Relaxed structures from a DFT study of one Pb atom on free-standing graphene with a Stone-Wales defect

They can include metastable forms and reference structures, such as a clean host or a free molecule. Learned potentials proposed many of the starting structures, and made any amorphous part.

A slab (C72Pb), relaxed in r2SCAN+rVV10:
73
Lattice="14.7285 0 0 -7.3642 12.7552 0 0 0 14" pbc="T T F"
C 5.474 8.053 5.466
C 6.708 8.726 5.474
C 4.228 8.772 5.466
C 6.638 10.099 5.493
C 4.194 10.177 5.473
C 5.418 10.803 5.493
C 5.518 6.673 5.682
C 3.011 8.12 5.682
C 7.958 8.1 5.708
C 3.026 10.947 5.708
C 6.769 5.984 5.8
C 7.996 6.689 5.804
C 1.789 8.859 5.8
C 1.785 10.274 5.804
C 4.296 6.02 5.895
C 3.056 6.736 5.895
C 9.13 8.892 5.911
C 7.702 10.911 5.912
C 5.589 12.131 5.912
C 3.127 12.358 5.911
C 9.252 0.325 6.038
C 11.782 0.256 6.031
C 6.796 4.584 5.996
C 9.229 5.992 5.98
C -4.353 8.18 6.038
C 0.563 8.182 5.995
C -5.678 10.336 6.03
C 0.565 10.994 5.979
C 9.286 1.737 6.121
C 8.043 2.457 6.137
C 8.032 3.871 6.065
C 9.264 4.57 6.065
C 10.426 6.739 6.06
C -1.902 8.199 6.136
C -3.148 8.915 6.12
C -0.673 8.897 6.065
C -0.683 10.314 6.065
C 7.025 12.177 6.149
C 0.614 12.403 6.06
C 6.744 0.363 6.191
C 11.804 1.688 6.23
C 6.795 1.776 6.207
C 10.547 2.419 6.177
C 5.566 3.908 6.154
C 10.505 3.855 6.179
C 4.341 4.646 6.168
C -3.067 6.027 6.191
C 1.844 6.088 6.167
C -1.869 6.778 6.207
C 0.592 6.78 6.154
C -3.188 10.348 6.177
C -1.924 11.031 6.178
C -4.449 11.071 6.23
C 5.574 2.501 6.289
C 11.712 4.587 6.258
C -0.63 6.083 6.289
C -1.893 12.442 6.257
C 4.234 0.411 6.415
C 13.038 2.424 6.447
C -1.77 3.878 6.415
C 3.134 4.007 6.442
C 1.895 4.723 6.442
C -4.429 12.509 6.447
C 4.339 1.831 6.461
C -0.593 4.678 6.461
C 3.175 2.616 6.608
C 0.669 4.063 6.608
C 0.305 0.539 6.654
C 1.776 0.617 6.669
C -0.362 1.852 6.669
C 1.962 1.991 6.767
C 0.734 2.7 6.767
Pb 6.923 12.002 8.534

A slab (C72Pb), relaxed in r2SCAN+rVV10:
73
Lattice="14.7285 0 0 -7.3642 12.7552 0 0 0 14" pbc="T T F"
C 6.643 10.069 5.334
C 5.416 10.783 5.339
C 6.702 8.7 5.422
C 4.2 10.15 5.432
C 5.471 8.03 5.519
C 4.233 8.749 5.524
C 7.959 8.079 5.615
C 3.03 10.928 5.631
C 7.723 10.915 5.576
C 5.618 12.143 5.571
C 9.131 8.878 5.737
C 7.057 12.206 5.729
C 11.807 0.235 5.807
C 6.769 5.968 5.843
C 5.517 6.659 5.779
C 7.995 6.67 5.763
C 3.021 8.104 5.782
C 1.796 8.843 5.844
C -5.685 10.336 5.775
C 1.79 10.255 5.772
C 3.134 12.339 5.766
C 9.258 0.307 5.919
C 9.231 5.978 5.895
C 10.428 6.728 5.939
C -4.353 8.169 5.89
C 0.57 10.978 5.906
C 9.283 1.721 6.003
C 10.541 2.406 6.038
C 8.033 3.855 6.029
C 6.795 4.57 6.032
C 9.264 4.554 5.984
C 4.303 6.009 6.039
C 3.064 6.725 6.037
C 0.57 8.168 6.027
C -3.145 8.902 5.977
C -0.669 8.883 6.02
C -3.188 10.337 6.01
C -0.681 10.297 5.984
C -1.924 11.016 6.049
C -4.45 11.066 6.008
C 0.619 12.388 5.961
C 6.746 0.348 6.097
C 11.803 1.669 6.05
C 8.042 2.44 6.067
C 10.507 3.839 6.051
C 11.716 4.578 6.121
C -3.064 6.018 6.075
C -1.866 6.764 6.131
C -1.902 8.186 6.05
C -1.893 12.427 6.141
C 6.793 1.758 6.15
C 5.569 3.894 6.224
C 0.598 6.769 6.215
C -4.434 12.493 6.245
C 4.233 0.393 6.298
C 0.323 0.518 6.261
C 13.034 2.418 6.271
C 5.574 2.481 6.291
C -1.768 3.878 6.285
C 4.347 4.632 6.296
C -0.629 6.067 6.275
C 1.847 6.074 6.288
C 1.76 0.595 6.45
C 4.335 1.809 6.436
C -0.592 4.662 6.42
C -0.358 1.79 6.528
C 3.171 2.586 6.65
C 3.136 3.987 6.561
C 1.894 4.702 6.555
C 1.951 1.951 6.737
C 0.664 4.03 6.653
C 0.729 2.662 6.774
Pb 13.084 1.563 8.666

A slab (C72Pb), relaxed in r2SCAN+rVV10:
73
Lattice="14.7285 0 0 -7.3642 12.7552 0 0 0 14" pbc="T T F"
C 3.123 3.985 5.445
C 1.878 4.704 5.444
C 1.934 1.955 5.505
C 3.157 2.58 5.47
C 0.714 2.659 5.505
C 0.644 4.031 5.47
C 4.342 4.639 5.646
C 1.834 6.086 5.646
C 4.326 1.812 5.704
C -0.606 4.659 5.704
C 5.567 2.485 5.789
C 5.565 3.9 5.77
C 4.298 6.026 5.845
C -0.643 6.071 5.788
C 3.058 6.742 5.845
C 0.584 6.776 5.77
C 4.226 0.402 5.914
C 1.764 0.629 5.929
C -0.349 1.849 5.929
C -1.776 3.868 5.914
C 6.787 1.766 5.968
C 13.031 2.424 6.041
C 8.025 3.863 6.045
C 6.79 4.578 5.963
C 11.706 4.58 6.036
C -1.876 6.768 5.968
C 0.557 8.176 5.963
C -0.679 8.889 6.045
C -1.899 12.435 6.036
C -4.428 12.504 6.041
C 6.739 0.357 6.053
C 8.036 2.446 6.052
C 10.501 3.845 6.116
C 9.255 4.561 6.121
C -3.072 6.021 6.053
C 6.761 5.981 6.113
C 5.51 6.674 6.116
C 3.013 8.116 6.116
C -1.911 8.19 6.052
C 1.787 8.853 6.113
C -0.69 10.303 6.121
C -1.932 11.023 6.116
C 9.246 0.319 6.249
C 0.329 0.584 6.171
C 9.276 1.73 6.172
C 11.802 1.689 6.236
C 10.54 2.412 6.176
C 9.222 5.982 6.188
C 10.42 6.733 6.18
C -4.359 8.173 6.249
C -3.152 8.905 6.172
C -3.193 10.341 6.176
C 0.558 10.984 6.188
C -4.45 11.072 6.236
C 0.609 12.397 6.18
C 7.983 6.677 6.258
C 1.779 10.259 6.258
C 11.781 0.251 6.448
C 5.459 8.039 6.392
C 7.945 8.082 6.435
C 4.22 8.754 6.392
C 9.123 8.882 6.404
C -5.685 10.335 6.448
C 3.014 10.928 6.435
C 3.118 12.349 6.404
C 6.683 8.697 6.573
C 4.178 10.143 6.573
C 6.617 10.058 6.746
C 5.39 10.767 6.746
C 7.715 10.906 6.67
C 5.576 12.141 6.67
C 7.047 12.22 6.67
Pb 0.426 0.75 8.556
